Relaxed structures: P63/mmc Mg(0001) on P4/nmm PaAs2(001)

9 cells of Mg(0001) on 5 of PaAs2(001), with [1-100] along [110]; the film is strained by +3.9% and +0.0% in the plane and −0.9% along its normal. The learned potential PET-MAD placed the film on the substrate, for up to three pairs of terminations. DFT then relaxed up to 6 Å on each side of the interface, with the rest of the substrate held and the rest of the film rigid, and the same atoms of each slab alone.

The interface (As40Mg45Pa20), relaxed in r2SCAN+rVV10:
105
Lattice="3.9977 3.9977 0 -11.9931 7.9954 0 0 0 40.32" pbc="T T F"
As -2.005 4 6.868
As 1.992 4 6.868
As -10.001 7.998 6.868
As -6.003 7.998 6.868
As -2.005 7.998 6.868
Pa -0.004 2.005 7.62
Pa -7.999 6.003 7.62
Pa -4.001 6.003 7.62
Pa -0.004 6.003 7.62
Pa -7.999 10 7.62
As -2.008 1.989 9.858
As 1.99 1.989 9.858
As -3.994 3.993 9.857
As 0.004 3.993 9.857
As -6.005 5.986 9.858
As -2.008 5.986 9.858
As -7.992 7.99 9.857
As -3.994 7.99 9.857
As -6.005 9.984 9.858
As -7.992 11.988 9.857
Pa -5.997 3.998 12.129
Pa -1.999 3.998 12.129
Pa 1.999 3.998 12.129
Pa -9.994 7.995 12.129
Pa -5.997 7.995 12.129
As 0 1.999 12.802
As -7.995 5.997 12.802
As -3.998 5.997 12.802
As 0 5.997 12.802
As -7.995 9.994 12.802
As -5.997 3.998 15.061
As -1.999 3.998 15.061
As 1.999 3.998 15.061
As -9.994 7.995 15.061
As -5.997 7.995 15.061
Pa 0 1.999 15.734
Pa -7.995 5.997 15.734
Pa -3.998 5.997 15.734
Pa 0 5.997 15.734
Pa -7.995 9.994 15.734
As -2 1.994 17.987
As 1.994 1.999 17.993
As -3.99 4 17.982
As 0.007 3.996 17.988
As -6.002 5.999 17.989
As -2.002 6.001 17.982
As -11.987 7.998 17.989
As -7.99 7.995 17.994
As -3.996 7.998 17.986
As -5.999 9.995 17.991
Pa -5.987 3.995 20.14
Pa -2 4.005 20.138
Pa 1.998 4.001 20.153
Pa -9.992 7.997 20.152
Pa -5.992 7.995 20.154
As -0.011 2.009 21.104
As -7.987 5.987 21.104
As -3.985 5.999 21.07
As 0.004 6.007 21.065
As -7.988 10.003 21.08
Mg -5.935 9.923 23.15
Mg -0.103 0.086 23.154
Mg -2.228 2.304 23.179
Mg -4.51 4.453 23.244
Mg -1.583 5.526 23.227
Mg -3.729 7.797 23.174
Mg 0.762 3.352 23.328
Mg -6.691 6.808 23.337
Mg -9.046 8.989 23.343
Mg -0.493 1.945 25.771
Mg 2.593 2.851 25.783
Mg -2.715 4.155 25.764
Mg 0.352 5.12 25.775
Mg -8.081 5.534 25.774
Mg -4.911 6.379 25.772
Mg -1.877 7.3 25.762
Mg -10.313 7.703 25.774
Mg -7.173 8.629 25.79
Mg -0.12 0.143 28.32
Mg -2.341 2.364 28.32
Mg 0.768 3.252 28.32
Mg -4.562 4.585 28.32
Mg -1.453 5.473 28.32
Mg -6.783 6.806 28.32
Mg -3.674 7.694 28.32
Mg -9.004 9.027 28.32
Mg -5.895 9.915 28.32
Mg -0.532 1.949 30.892
Mg 2.577 2.838 30.892
Mg -2.753 4.17 30.892
Mg 0.356 5.059 30.892
Mg -8.083 5.503 30.892
Mg -4.974 6.391 30.892
Mg -1.865 7.279 30.892
Mg -10.304 7.724 30.892
Mg -7.195 8.612 30.892
Mg -0.12 0.143 33.482
Mg -2.341 2.364 33.482
Mg 0.769 3.252 33.482
Mg -4.562 4.585 33.482
Mg -1.452 5.473 33.482
Mg -6.783 6.806 33.482
Mg -3.673 7.694 33.482
Mg -9.004 9.027 33.482
Mg -5.894 9.915 33.482

The strained slab of P63/mmc Mg(0001) alone (Mg45), relaxed in r2SCAN+rVV10:
45
Lattice="3.9977 3.9977 0 -11.9931 7.9954 0 0 0 24" pbc="T T F"
Mg -0.096 0.16 6.841
Mg -2.319 2.38 6.842
Mg 0.793 3.27 6.84
Mg -4.542 4.6 6.843
Mg -1.433 5.487 6.842
Mg -6.76 6.822 6.842
Mg -3.651 7.71 6.842
Mg -8.983 9.041 6.845
Mg -5.874 9.931 6.842
Mg -0.503 1.972 9.429
Mg 2.607 2.861 9.43
Mg -2.727 4.191 9.432
Mg 0.383 5.081 9.431
Mg -8.059 5.523 9.43
Mg -4.948 6.412 9.431
Mg -1.839 7.301 9.431
Mg -10.275 7.746 9.433
Mg -7.168 8.634 9.431
Mg -0.1 0.155 11.998
Mg -2.321 2.376 11.998
Mg 0.788 3.264 11.998
Mg -4.542 4.597 11.998
Mg -1.433 5.485 11.998
Mg -6.763 6.818 11.998
Mg -3.653 7.706 11.998
Mg -8.984 9.039 11.998
Mg -5.874 9.927 11.998
Mg -0.512 1.961 14.57
Mg 2.598 2.85 14.57
Mg -2.733 4.182 14.57
Mg 0.377 5.07 14.57
Mg -8.063 5.515 14.57
Mg -4.954 6.403 14.57
Mg -1.844 7.291 14.57
Mg -10.284 7.736 14.57
Mg -7.175 8.624 14.57
Mg -0.1 0.155 17.16
Mg -2.321 2.376 17.16
Mg 0.789 3.264 17.16
Mg -4.542 4.597 17.16
Mg -1.432 5.485 17.16
Mg -6.763 6.818 17.16
Mg -3.653 7.706 17.16
Mg -8.983 9.039 17.16
Mg -5.874 9.927 17.16
